Relaxed structures from a DFT study of these cases:
- MoCl5 adsorbed on a full inhibitor layer of pyrrole (bound by pyrrole → C4H4N* + ½ H2; 4.7 per nm²) on bare W(110)
- the reaction [C4H3N]H* + MoCl5 → [C4H3N]MoCl4* + HCl at a full inhibitor layer of pyrrole (bound by pyrrole → C4H4N* + ½ H2; 4.7 per nm²) on bare W(110)
- the reaction MoCl5 → MoCl4* + Cl* at a full inhibitor layer of pyrrole (bound by pyrrole → C4H4N* + ½ H2; 4.7 per nm²) on bare W(110)
- the reaction MoCl5 → MoCl4* + Cl* at a full inhibitor layer of pyrrole (bound by pyrrole → C4H4N* + ½ H2; 4.7 per nm²), less one molecule per cell, on bare W(110)

They can include metastable forms and reference structures, such as a clean host or a free molecule. Learned potentials proposed many of the starting structures, and made any amorphous part.

A slab (C28Cl5H28MoN7W84, net moment 2 μB), relaxed in r2SCAN+rVV10 with the first 42 atoms held:
153
Lattice="12.9382 0 0 -5.9863 11.47 0 0 0 27.5" pbc="T T F"
W 3.862 0.273 6
W 11.586 0.819 6
W 6.373 1.365 6
W 1.159 1.912 6
W 8.883 2.458 6
W 3.669 3.004 6
W -1.545 3.55 6
W 6.179 4.096 6
W 0.965 4.643 6
W 8.69 5.189 6
W 3.476 5.735 6
W -1.738 6.281 6
W 5.986 6.827 6
W 0.772 7.374 6
W 8.497 7.92 6
W 3.283 8.466 6
W -1.931 9.012 6
W 5.793 9.558 6
W 0.579 10.104 6
W -4.635 10.651 6
W 3.09 11.197 6
W 0 0 8.235
W 7.724 0.546 8.235
W 2.51 1.092 8.235
W 10.235 1.639 8.235
W 5.021 2.185 8.235
W -0.193 2.731 8.235
W 7.531 3.277 8.235
W 2.317 3.823 8.235
W 10.042 4.37 8.235
W 4.828 4.916 8.235
W -0.386 5.462 8.235
W 7.338 6.008 8.235
W 2.124 6.554 8.235
W -3.09 7.101 8.235
W 4.635 7.647 8.235
W -0.579 8.193 8.235
W 7.145 8.739 8.235
W 1.931 9.285 8.235
W -3.283 9.832 8.235
W 4.441 10.378 8.235
W -0.772 10.924 8.235
W 3.859 0.275 10.444
W 8.871 2.451 10.434
W 3.658 3.007 10.45
W 0.961 4.644 10.427
W -1.729 6.29 10.444
W 11.575 0.819 10.459
W 6.379 1.368 10.467
W 1.145 1.908 10.476
W -1.542 3.554 10.484
W 6.169 4.09 10.482
W 8.688 5.167 10.479
W 3.479 5.746 10.493
W 6.001 6.825 10.48
W 0.776 7.362 10.488
W 8.491 7.917 10.464
W 3.297 8.467 10.468
W -1.929 8.999 10.474
W 5.783 9.532 10.489
W 0.57 10.098 10.455
W -4.636 10.639 10.457
W 3.091 11.18 10.48
W 7.732 0.593 12.619
W 2.297 3.811 12.636
W 10.013 4.354 12.562
W 2.137 6.521 12.597
W -3.263 9.873 12.631
W 2.489 1.072 12.683
W 10.214 1.613 12.657
W 4.976 2.157 12.676
W -0.189 2.796 12.67
W 4.878 4.921 12.673
W 7.349 5.977 12.73
W -3.078 7.081 12.664
W -0.552 8.173 12.73
W 7.142 8.681 12.668
W 1.914 9.282 12.709
W 4.451 10.359 12.729
W -0.792 10.892 12.651
W 6.929 11.459 12.674
W 7.543 3.26 12.841
W -0.388 5.446 12.768
W 4.599 7.608 12.837
C -0.739 1.595 14.307
C 4.242 3.679 14.307
C -3.751 8.696 14.3
C 1.14 10.917 14.294
N 2.787 3.684 14.649
C 10.481 0.065 14.74
N 10.768 1.484 14.679
C 2.375 2.316 14.712
C 7.487 7.145 14.745
N 7.758 8.567 14.678
C -0.605 9.418 14.726
N -0.299 10.83 14.67
C -0.103 0.361 14.78
C 3.577 1.505 14.776
C 4.748 2.378 14.782
C 8.788 6.469 14.818
C -3.11 7.475 14.789
C 0.661 8.688 14.801
C 1.741 9.676 14.79
C 5.779 10.846 14.8
C -0.392 5.128 14.88
C 7.684 3.221 14.977
C 4.281 7.302 14.97
H 3.554 0.534 15.25
H 8.211 1.205 15.26
H 1.487 2.127 15.301
H 10.636 4.3 15.298
H 4.543 5.212 15.276
H 8.883 5.521 15.322
H 0.734 7.759 15.348
H -1.457 9.18 15.35
H 5.864 9.904 15.308
H 0.756 0.283 15.432
H 2.465 4.278 15.412
H 6.659 6.889 15.392
H -2.195 7.381 15.355
H 3.67 11.257 15.386
H 10.444 2.045 15.462
H 5.56 2.256 15.485
H 7.511 9.113 15.503
H 2.538 9.607 15.507
H -0.554 11.36 15.516
H 1.558 5.908 15.601
N 8.115 2.107 15.716
N -1.432 4.646 15.673
N 4.405 6.128 15.718
H 6.762 5.048 15.801
C 0.606 5.446 15.837
H 4.187 9.344 15.823
C 7.208 4.09 15.985
C 4.268 8.292 15.986
Cl -3.585 10.403 16.949
C 7.878 2.246 17.046
C -1.126 4.643 16.997
C 0.152 5.159 17.132
C 4.491 6.351 17.051
C 7.337 3.503 17.25
C 4.413 7.716 17.256
H 8.07 1.443 17.74
H -1.817 4.27 17.736
H 4.593 5.532 17.746
Cl 5.241 0.215 17.797
Cl 3.425 2.969 17.814
H 0.686 5.286 18.06
Mo 2.913 0.778 18.249
H 7.047 3.919 18.202
H 4.443 8.227 18.206
Cl 0.612 1.335 18.251
Cl 3.077 0.295 20.417

A slab (C28Cl5H28MoN7W84, net moment 2.1 μB), relaxed in r2SCAN+rVV10 with the first 42 atoms held:
153
Lattice="12.9382 0 0 -5.9863 11.47 0 0 0 27.5" pbc="T T F"
W 3.862 0.273 6
W 11.586 0.819 6
W 6.373 1.365 6
W 1.159 1.912 6
W 8.883 2.458 6
W 3.669 3.004 6
W -1.545 3.55 6
W 6.179 4.096 6
W 0.965 4.643 6
W 8.69 5.189 6
W 3.476 5.735 6
W -1.738 6.281 6
W 5.986 6.827 6
W 0.772 7.374 6
W 8.497 7.92 6
W 3.283 8.466 6
W -1.931 9.012 6
W 5.793 9.558 6
W 0.579 10.104 6
W -4.635 10.651 6
W 3.09 11.197 6
W 0 0 8.235
W 7.724 0.546 8.235
W 2.51 1.092 8.235
W 10.235 1.639 8.235
W 5.021 2.185 8.235
W -0.193 2.731 8.235
W 7.531 3.277 8.235
W 2.317 3.823 8.235
W 10.042 4.37 8.235
W 4.828 4.916 8.235
W -0.386 5.462 8.235
W 7.338 6.008 8.235
W 2.124 6.554 8.235
W -3.09 7.101 8.235
W 4.635 7.647 8.235
W -0.579 8.193 8.235
W 7.145 8.739 8.235
W 1.931 9.285 8.235
W -3.283 9.832 8.235
W 4.441 10.378 8.235
W -0.772 10.924 8.235
W 3.858 0.276 10.438
W 8.878 2.456 10.438
W 0.572 10.101 10.449
W -4.638 10.638 10.449
W 11.58 0.825 10.475
W 6.379 1.37 10.464
W 1.137 1.902 10.476
W 3.652 3.008 10.45
W -1.544 3.54 10.5
W 6.171 4.087 10.488
W 0.951 4.646 10.469
W 8.692 5.166 10.488
W 3.469 5.73 10.494
W -1.717 6.287 10.453
W 5.997 6.817 10.47
W 0.783 7.382 10.477
W 8.493 7.915 10.454
W 3.296 8.452 10.485
W -1.932 9.002 10.469
W 5.791 9.538 10.46
W 3.086 11.18 10.477
W 7.722 0.602 12.622
W 2.297 3.82 12.647
W 10.038 4.335 12.582
W -0.344 5.527 12.63
W 7.139 8.677 12.649
W -3.27 9.875 12.622
W -0.807 10.905 12.638
W 2.445 1.057 12.655
W 10.206 1.592 12.668
W 4.964 2.157 12.671
W 4.877 4.888 12.692
W 7.348 5.978 12.725
W 2.211 6.53 12.725
W -3.084 7.093 12.664
W 4.634 7.605 12.679
W -0.564 8.179 12.722
W 1.893 9.3 12.715
W 4.419 10.347 12.71
W 6.896 11.43 12.667
W -0.194 2.814 12.84
W 7.555 3.258 12.839
C 12.162 1.432 14.313
C 4.18 3.595 14.295
C -3.78 8.693 14.283
C 1.073 10.934 14.278
C -0.825 4.215 14.462
C 3.627 6.955 14.64
N 10.734 1.338 14.708
C 2.32 2.203 14.709
N 2.706 3.581 14.661
C 7.42 7.185 14.73
N 7.73 8.597 14.659
C -0.674 9.439 14.715
N -0.363 10.849 14.663
C 12.795 0.214 14.803
C 3.533 1.419 14.78
C 4.695 2.299 14.777
C 8.696 6.475 14.785
C -3.166 7.457 14.774
C 0.592 8.701 14.776
C 1.675 9.697 14.784
C 4.463 11.393 14.78
H 10.092 3.535 14.906
H 3.867 9.105 14.93
C 5.736 10.72 14.871
C 7.596 3.211 14.979
H 0.97 5.334 15.126
H 3.515 0.434 15.222
N -2.061 4.135 15.159
H 8.228 1.238 15.316
H 1.441 1.995 15.307
H 4.166 5 15.283
C -0.065 5.084 15.287
H 8.758 5.521 15.275
H 0.68 7.775 15.33
C 4.03 8.129 15.323
H -1.533 9.198 15.327
H 5.803 9.757 15.34
H 0.757 0.133 15.395
H 6.588 6.943 15.378
H -2.287 7.364 15.396
H 3.633 11.122 15.421
H 5.503 2.198 15.489
H 2.452 4.119 15.488
H 7.502 9.16 15.477
H -0.613 11.384 15.506
H 10.498 1.856 15.552
N 3.933 5.96 15.592
H 2.372 9.693 15.609
N 8.087 2.144 15.749
H 6.582 5.012 15.733
C 7.078 4.085 15.958
C -2.03 4.839 16.328
C -0.813 5.46 16.428
C 4.549 7.838 16.597
C 4.456 6.468 16.729
H 10.065 4.82 17.003
Cl -3.652 10.416 17.018
C 7.852 2.316 17.078
C 7.248 3.548 17.244
H -0.473 6.06 17.257
H 4.891 8.538 17.345
H 4.722 5.815 17.547
Cl 5.183 0.273 17.803
H 8.09 1.549 17.798
Cl 3.453 3.095 17.76
Cl 0.574 1.536 18.033
Mo 2.861 0.902 18.163
H 6.941 3.976 18.185
Cl 2.915 0.504 20.356

A slab (C28H28N7W84), relaxed in r2SCAN+rVV10 with the first 42 atoms held:
147
Lattice="12.9382 0 0 -5.9863 11.47 0 0 0 25" pbc="T T F"
W 3.862 0.273 6
W 11.586 0.819 6
W 6.373 1.365 6
W 1.159 1.912 6
W 8.883 2.458 6
W 3.669 3.004 6
W -1.545 3.55 6
W 6.179 4.096 6
W 0.965 4.643 6
W 8.69 5.189 6
W 3.476 5.735 6
W -1.738 6.281 6
W 5.986 6.827 6
W 0.772 7.374 6
W 8.497 7.92 6
W 3.283 8.466 6
W -1.931 9.012 6
W 5.793 9.558 6
W 0.579 10.104 6
W -4.635 10.651 6
W 3.09 11.197 6
W 0 0 8.235
W 7.724 0.546 8.235
W 2.51 1.092 8.235
W 10.235 1.639 8.235
W 5.021 2.185 8.235
W -0.193 2.731 8.235
W 7.531 3.277 8.235
W 2.317 3.823 8.235
W 10.042 4.37 8.235
W 4.828 4.916 8.235
W -0.386 5.462 8.235
W 7.338 6.008 8.235
W 2.124 6.554 8.235
W -3.09 7.101 8.235
W 4.635 7.647 8.235
W -0.579 8.193 8.235
W 7.145 8.739 8.235
W 1.931 9.285 8.235
W -3.283 9.832 8.235
W 4.441 10.378 8.235
W -0.772 10.924 8.235
W 3.856 0.277 10.44
W 8.877 2.456 10.434
W 0.572 10.099 10.447
W 11.58 0.824 10.477
W 6.379 1.37 10.463
W 1.136 1.901 10.482
W 3.654 3.006 10.453
W -1.543 3.54 10.496
W 6.172 4.087 10.49
W 0.95 4.647 10.469
W 8.695 5.168 10.484
W 3.47 5.728 10.493
W -1.716 6.293 10.454
W 5.998 6.814 10.468
W 0.783 7.381 10.477
W 8.493 7.915 10.455
W 3.297 8.451 10.485
W -1.935 9.003 10.469
W 5.794 9.541 10.461
W -4.637 10.641 10.454
W 3.087 11.179 10.475
W 7.729 0.599 12.611
W 2.3 3.819 12.636
W 10.027 4.337 12.563
W -0.346 5.52 12.634
W 7.137 8.677 12.641
W -3.277 9.873 12.63
W -0.811 10.903 12.62
W 2.451 1.058 12.672
W 10.207 1.607 12.665
W 4.973 2.158 12.675
W 4.879 4.877 12.695
W 7.345 5.973 12.725
W 2.219 6.529 12.728
W -3.084 7.099 12.669
W 4.635 7.605 12.672
W -0.561 8.176 12.724
W 1.894 9.297 12.717
W 4.422 10.351 12.709
W 6.899 11.437 12.682
W -0.203 2.821 12.84
W 7.554 3.255 12.837
C 12.158 1.427 14.323
C 4.177 3.575 14.311
C -3.782 8.683 14.313
C 1.086 10.928 14.272
C -0.749 4.233 14.509
C 3.598 6.944 14.648
N -0.356 10.848 14.642
N 10.724 1.323 14.706
N 2.705 3.573 14.664
C 7.432 7.127 14.728
N 7.718 8.548 14.66
C -0.678 9.44 14.711
C 12.793 0.208 14.821
C 2.31 2.2 14.755
C 4.678 2.278 14.807
C 8.723 6.446 14.796
C -3.16 7.446 14.795
C 0.586 8.699 14.782
C 1.675 9.69 14.789
C 4.456 11.375 14.773
C 3.502 1.413 14.86
H 10.166 3.568 14.912
H 3.861 9.088 14.934
C 5.735 10.705 14.859
C 7.597 3.172 15.013
H 1.022 5.404 15.15
N -1.975 4.128 15.214
H 4.188 4.988 15.238
H 3.466 0.431 15.314
H 8.157 1.168 15.262
H 1.399 2.011 15.305
C 0.003 5.105 15.336
H 8.802 5.486 15.272
H 0.669 7.772 15.333
C 4.028 8.111 15.321
H -1.548 9.198 15.307
H 5.797 9.736 15.318
H 0.769 0.123 15.394
H 2.429 4.173 15.436
H 6.606 6.878 15.381
H -2.255 7.341 15.375
H 3.631 11.103 15.421
H -0.651 11.456 15.398
H 10.455 1.845 15.537
H 5.519 2.191 15.482
H 7.436 9.099 15.466
N 3.928 5.938 15.585
H 2.379 9.682 15.609
N 8.035 2.059 15.737
H 6.667 4.988 15.832
C 7.12 4.031 16.019
C -1.961 4.833 16.379
C -0.751 5.472 16.479
C 4.581 7.81 16.583
C 4.49 6.442 16.708
H 10.124 4.816 17.04
C 7.805 2.182 17.077
C 7.255 3.431 17.289
H -0.427 6.097 17.297
H 4.949 8.507 17.321
H 4.798 5.784 17.509
H 8.051 1.388 17.766
H 6.986 3.85 18.247

A slab (C28Cl5H28MoN7W84, net moment 2.2 μB), relaxed in r2SCAN+rVV10 with the first 42 atoms held:
153
Lattice="12.9382 0 0 -5.9863 11.47 0 0 0 27.5" pbc="T T F"
W 3.862 0.273 6
W 11.586 0.819 6
W 6.373 1.365 6
W 1.159 1.912 6
W 8.883 2.458 6
W 3.669 3.004 6
W -1.545 3.55 6
W 6.179 4.096 6
W 0.965 4.643 6
W 8.69 5.189 6
W 3.476 5.735 6
W -1.738 6.281 6
W 5.986 6.827 6
W 0.772 7.374 6
W 8.497 7.92 6
W 3.283 8.466 6
W -1.931 9.012 6
W 5.793 9.558 6
W 0.579 10.104 6
W -4.635 10.651 6
W 3.09 11.197 6
W 0 0 8.235
W 7.724 0.546 8.235
W 2.51 1.092 8.235
W 10.235 1.639 8.235
W 5.021 2.185 8.235
W -0.193 2.731 8.235
W 7.531 3.277 8.235
W 2.317 3.823 8.235
W 10.042 4.37 8.235
W 4.828 4.916 8.235
W -0.386 5.462 8.235
W 7.338 6.008 8.235
W 2.124 6.554 8.235
W -3.09 7.101 8.235
W 4.635 7.647 8.235
W -0.579 8.193 8.235
W 7.145 8.739 8.235
W 1.931 9.285 8.235
W -3.283 9.832 8.235
W 4.441 10.378 8.235
W -0.772 10.924 8.235
W 3.856 0.278 10.432
W 11.568 0.817 10.448
W 8.884 2.463 10.438
W 3.661 3.01 10.443
W 0.568 10.099 10.446
W -4.636 10.636 10.442
W 6.385 1.371 10.453
W 1.138 1.905 10.464
W -1.538 3.567 10.502
W 6.179 4.092 10.48
W 0.967 4.66 10.454
W 8.693 5.172 10.49
W 3.492 5.742 10.484
W -1.717 6.28 10.49
W 5.999 6.818 10.481
W 0.772 7.355 10.514
W 8.495 7.913 10.458
W 3.285 8.461 10.463
W -1.932 8.995 10.469
W 5.778 9.525 10.476
W 3.09 11.181 10.476
W 7.744 0.602 12.593
W 4.986 2.166 12.643
W 2.31 3.762 12.603
W 10.029 4.363 12.595
W 2.159 6.559 12.639
W 7.13 8.677 12.639
W -3.285 9.895 12.612
W -0.803 10.913 12.62
W 6.923 11.434 12.647
W 2.475 1.061 12.679
W 10.218 1.613 12.67
W -0.177 2.776 12.657
W 4.875 4.898 12.677
W 7.344 5.975 12.733
W -3.09 7.118 12.686
W -0.593 8.226 12.731
W 1.876 9.28 12.72
W 4.437 10.341 12.704
W 7.542 3.261 12.83
W 4.578 7.601 12.838
W -0.411 5.406 12.981
C -0.737 1.531 14.255
C 4.236 3.611 14.307
C -3.853 8.771 14.295
C 1.149 10.971 14.284
N 2.793 3.61 14.623
N -0.298 10.971 14.628
C 10.465 0.021 14.69
C -0.102 0.289 14.731
N 10.774 1.43 14.692
H 10.26 3.372 14.747
C 7.405 7.203 14.732
N 7.663 8.622 14.661
C -0.701 9.595 14.717
C 5.759 10.784 14.717
C 2.368 2.259 14.769
C 4.72 2.305 14.783
Cl 1.327 5.989 14.799
C 8.697 6.533 14.792
C -3.203 7.557 14.781
C 0.513 8.803 14.812
C 1.664 9.707 14.801
C 3.536 1.454 14.87
C 7.569 3.204 14.99
C -1.326 4.999 14.95
C 4.333 7.359 14.971
H 5.803 9.837 15.219
H 3.492 0.482 15.342
H 8.145 1.2 15.261
H 1.448 2.104 15.318
N 10.588 4.147 15.322
H 4.568 5.262 15.265
H 8.781 5.588 15.294
H -1.585 9.399 15.309
H 3.663 11.209 15.346
H 5.404 0.147 15.357
H 0.715 0.236 15.44
H 5.578 2.184 15.425
H 2.494 4.253 15.357
H 6.577 6.931 15.368
H -2.338 7.527 15.419
H 0.55 7.918 15.42
H 7.357 9.176 15.455
H 2.455 9.576 15.52
H 10.663 1.865 15.613
N 7.949 2.079 15.728
N 4.477 6.182 15.705
H 6.606 5.021 15.779
H 4.138 9.386 15.851
C 7.009 4.046 15.971
C 4.263 8.335 15.998
C -1.136 5.777 16.156
H -0.621 6.719 16.19
C 10.131 4.344 16.593
C 7.576 2.166 17.039
H 9.384 3.702 17.029
C 4.518 6.389 17.042
C -2.121 5.405 17.134
Cl -0.492 2.354 17.241
C 7.006 3.411 17.227
C 4.395 7.747 17.262
H 7.762 1.359 17.732
H 4.595 5.567 17.734
Cl 2.309 3.964 17.789
Mo 0.091 4.634 17.808
H -2.335 5.898 18.07
H 6.644 3.807 18.163
H 4.364 8.239 18.221
Cl 0.764 6.878 18.284
Cl -0.717 4.344 19.907

A slab (C28H28N7W84), relaxed in r2SCAN+rVV10 with the first 42 atoms held:
147
Lattice="12.9382 0 0 -5.9863 11.47 0 0 0 25" pbc="T T F"
W 3.862 0.273 6
W 11.586 0.819 6
W 6.373 1.365 6
W 1.159 1.912 6
W 8.883 2.458 6
W 3.669 3.004 6
W -1.545 3.55 6
W 6.179 4.096 6
W 0.965 4.643 6
W 8.69 5.189 6
W 3.476 5.735 6
W -1.738 6.281 6
W 5.986 6.827 6
W 0.772 7.374 6
W 8.497 7.92 6
W 3.283 8.466 6
W -1.931 9.012 6
W 5.793 9.558 6
W 0.579 10.104 6
W -4.635 10.651 6
W 3.09 11.197 6
W 0 0 8.235
W 7.724 0.546 8.235
W 2.51 1.092 8.235
W 10.235 1.639 8.235
W 5.021 2.185 8.235
W -0.193 2.731 8.235
W 7.531 3.277 8.235
W 2.317 3.823 8.235
W 10.042 4.37 8.235
W 4.828 4.916 8.235
W -0.386 5.462 8.235
W 7.338 6.008 8.235
W 2.124 6.554 8.235
W -3.09 7.101 8.235
W 4.635 7.647 8.235
W -0.579 8.193 8.235
W 7.145 8.739 8.235
W 1.931 9.285 8.235
W -3.283 9.832 8.235
W 4.441 10.378 8.235
W -0.772 10.924 8.235
W 3.851 0.282 10.437
W 8.881 2.453 10.44
W 0.573 10.105 10.443
W 11.584 0.821 10.476
W 6.381 1.368 10.465
W 1.137 1.906 10.478
W 3.657 3.014 10.459
W -1.548 3.539 10.496
W 6.176 4.094 10.489
W 0.947 4.646 10.467
W 8.692 5.169 10.488
W 3.47 5.726 10.492
W -1.724 6.286 10.451
W 5.996 6.813 10.475
W 0.77 7.383 10.461
W 8.495 7.917 10.458
W 3.297 8.444 10.476
W -1.935 9.01 10.471
W 5.794 9.537 10.464
W -4.637 10.64 10.451
W 3.09 11.18 10.469
W 7.722 0.593 12.629
W 2.469 1.067 12.645
W 4.979 2.163 12.648
W 10.042 4.335 12.583
W -0.353 5.528 12.634
W 7.145 8.68 12.642
W -3.266 9.89 12.635
W 10.201 1.587 12.661
W 2.292 3.81 12.678
W 4.881 4.9 12.718
W 7.354 5.976 12.733
W 2.168 6.546 12.714
W -3.077 7.105 12.672
W 4.638 7.607 12.691
W -0.564 8.184 12.691
W 1.896 9.295 12.676
W 4.423 10.35 12.694
W -0.792 10.911 12.668
W 6.911 11.44 12.681
W -0.194 2.805 12.824
W 7.559 3.262 12.829
C 12.174 1.429 14.324
C -3.776 8.703 14.307
C 1.046 10.973 14.331
C 4.206 3.675 14.354
C -0.898 4.188 14.436
C 3.211 6.948 14.634
N 10.738 1.331 14.7
N 2.791 3.699 14.655
C 7.44 7.159 14.735
N 7.727 8.575 14.66
H 4.047 8.972 14.715
N -0.342 10.94 14.661
C 12.804 0.211 14.823
C 3.516 1.512 14.847
C 2.364 2.368 14.778
C 4.69 2.361 14.79
C 8.722 6.474 14.8
C -3.152 7.468 14.791
C 0.503 8.762 14.809
C -0.69 9.587 14.785
C 1.641 9.694 14.765
C 4.464 11.385 14.765
H 10 3.532 14.867
C 5.739 10.71 14.854
C 7.594 3.22 14.993
N -2.134 4.106 15.134
H 0.932 5.192 15.141
C 4.107 7.965 15.088
H 3.521 0.533 15.302
H 8.203 1.239 15.291
H 1.42 2.175 15.27
H 5.591 2.161 15.344
C -0.117 5.014 15.281
H 8.786 5.513 15.274
H 0.553 7.814 15.33
H -1.623 9.34 15.271
H 5.793 9.741 15.316
H 0.783 0.134 15.394
H 6.6 6.9 15.365
H -2.252 7.376 15.382
H 3.633 11.107 15.404
H 10.471 1.858 15.528
H 7.448 9.137 15.457
H 2.428 9.616 15.503
H 2.844 5.103 15.584
N 8.077 2.139 15.745
N 3.207 6.058 15.694
H 6.552 4.997 15.767
C 7.072 4.08 15.978
C -2.09 4.784 16.318
C -0.859 5.375 16.432
C 4.61 7.631 16.38
C 4.021 6.44 16.715
H 9.999 4.77 16.986
H 5.244 8.23 17.016
C 7.83 2.285 17.078
C 7.228 3.514 17.259
H -0.507 5.954 17.272
H 2.485 3.472 17.372
H 4.104 5.84 17.607
H 8.083 1.508 17.784
H 2.427 3.568 18.108
H 6.923 3.938 18.204

A slab (C28Cl5H28MoN7W84, net moment 2.1 μB), relaxed in r2SCAN+rVV10 with the first 42 atoms held:
153
Lattice="12.9382 0 0 -5.9863 11.47 0 0 0 27.5" pbc="T T F"
W 3.862 0.273 6
W 11.586 0.819 6
W 6.373 1.365 6
W 1.159 1.912 6
W 8.883 2.458 6
W 3.669 3.004 6
W -1.545 3.55 6
W 6.179 4.096 6
W 0.965 4.643 6
W 8.69 5.189 6
W 3.476 5.735 6
W -1.738 6.281 6
W 5.986 6.827 6
W 0.772 7.374 6
W 8.497 7.92 6
W 3.283 8.466 6
W -1.931 9.012 6
W 5.793 9.558 6
W 0.579 10.104 6
W -4.635 10.651 6
W 3.09 11.197 6
W 0 0 8.235
W 7.724 0.546 8.235
W 2.51 1.092 8.235
W 10.235 1.639 8.235
W 5.021 2.185 8.235
W -0.193 2.731 8.235
W 7.531 3.277 8.235
W 2.317 3.823 8.235
W 10.042 4.37 8.235
W 4.828 4.916 8.235
W -0.386 5.462 8.235
W 7.338 6.008 8.235
W 2.124 6.554 8.235
W -3.09 7.101 8.235
W 4.635 7.647 8.235
W -0.579 8.193 8.235
W 7.145 8.739 8.235
W 1.931 9.285 8.235
W -3.283 9.832 8.235
W 4.441 10.378 8.235
W -0.772 10.924 8.235
W 8.876 2.451 10.444
W 3.65 3.007 10.449
W -1.722 6.285 10.446
W 3.864 0.279 10.456
W 11.58 0.822 10.476
W 6.377 1.366 10.477
W 1.141 1.899 10.478
W -1.547 3.535 10.495
W 6.173 4.088 10.484
W 0.944 4.63 10.45
W 8.691 5.166 10.489
W 3.48 5.747 10.488
W 6.004 6.823 10.475
W 0.786 7.376 10.456
W 8.493 7.917 10.46
W 3.303 8.467 10.454
W -1.924 9.009 10.473
W 5.785 9.525 10.484
W 0.565 10.111 10.457
W -4.636 10.638 10.45
W 3.086 11.183 10.478
W 2.284 3.822 12.643
W 10.04 4.332 12.587
W -0.377 5.514 12.618
W 2.134 6.535 12.58
W -3.251 9.882 12.616
W 7.71 0.591 12.653
W 2.469 1.075 12.663
W 10.205 1.586 12.669
W 4.965 2.159 12.68
W 4.878 4.932 12.655
W 7.348 5.987 12.732
W -3.082 7.088 12.656
W -0.561 8.172 12.705
W 7.142 8.675 12.663
W 1.917 9.271 12.654
W 4.429 10.331 12.722
W -0.785 10.902 12.727
W 6.903 11.438 12.668
W -0.192 2.812 12.829
W 7.553 3.26 12.832
W 4.594 7.615 12.847
C -0.745 1.442 14.32
C 4.251 3.699 14.289
C -3.731 8.708 14.275
C 1.088 10.895 14.31
C -0.845 4.211 14.447
N 10.764 1.349 14.702
C 3.59 1.52 14.714
C 2.37 2.329 14.661
N 2.786 3.707 14.651
C 7.448 7.238 14.741
C 0.756 8.61 14.725
N 7.783 8.64 14.662
C -0.545 9.3 14.73
C 1.776 9.657 14.702
C -0.113 0.222 14.804
C 4.746 2.401 14.776
C 8.711 6.504 14.779
C -3.134 7.464 14.762
C 5.76 10.72 14.827
N -0.321 10.751 14.798
C 4.483 11.406 14.758
H 10.075 3.531 14.914
C 7.602 3.283 14.967
C 4.229 7.346 14.992
H 0.956 5.322 15.09
H 3.56 0.548 15.179
N -2.077 4.136 15.152
H 4.44 5.244 15.205
H 1.514 2.113 15.286
C -0.078 5.078 15.266
H 8.766 5.553 15.274
H 0.908 7.694 15.282
H -1.43 8.949 15.255
H 5.824 9.749 15.28
H 0.799 0.132 15.385
H 6.614 7.013 15.392
H -2.27 7.346 15.399
H 2.569 9.61 15.418
H 3.647 11.144 15.397
H 8.3 1.361 15.502
H 10.512 1.864 15.543
H 5.571 2.26 15.456
H 2.545 4.239 15.485
H 7.566 9.21 15.477
H 6.533 5.1 15.575
N 4.257 6.132 15.686
N 8.16 2.313 15.819
C 7.076 4.225 15.873
H 4.138 9.346 15.983
C 4.17 8.28 16.062
C -2.034 4.842 16.321
C -0.813 5.456 16.413
Cl -3.137 10.497 16.772
Mo -0.721 10.701 16.881
H 10.061 4.836 16.996
C 4.243 6.278 17.032
C 7.978 2.624 17.134
C 7.327 3.84 17.198
H -0.472 6.078 17.226
C 4.183 7.632 17.304
Cl 1.607 10.889 17.447
H 4.261 5.419 17.685
H 8.269 1.939 17.913
H 3.001 2.198 17.928
Cl 2.066 3.11 17.929
Cl 4.954 1.144 18.115
H 7.049 4.364 18.1
Cl -0.718 8.747 18.074
H 4.132 8.096 18.276
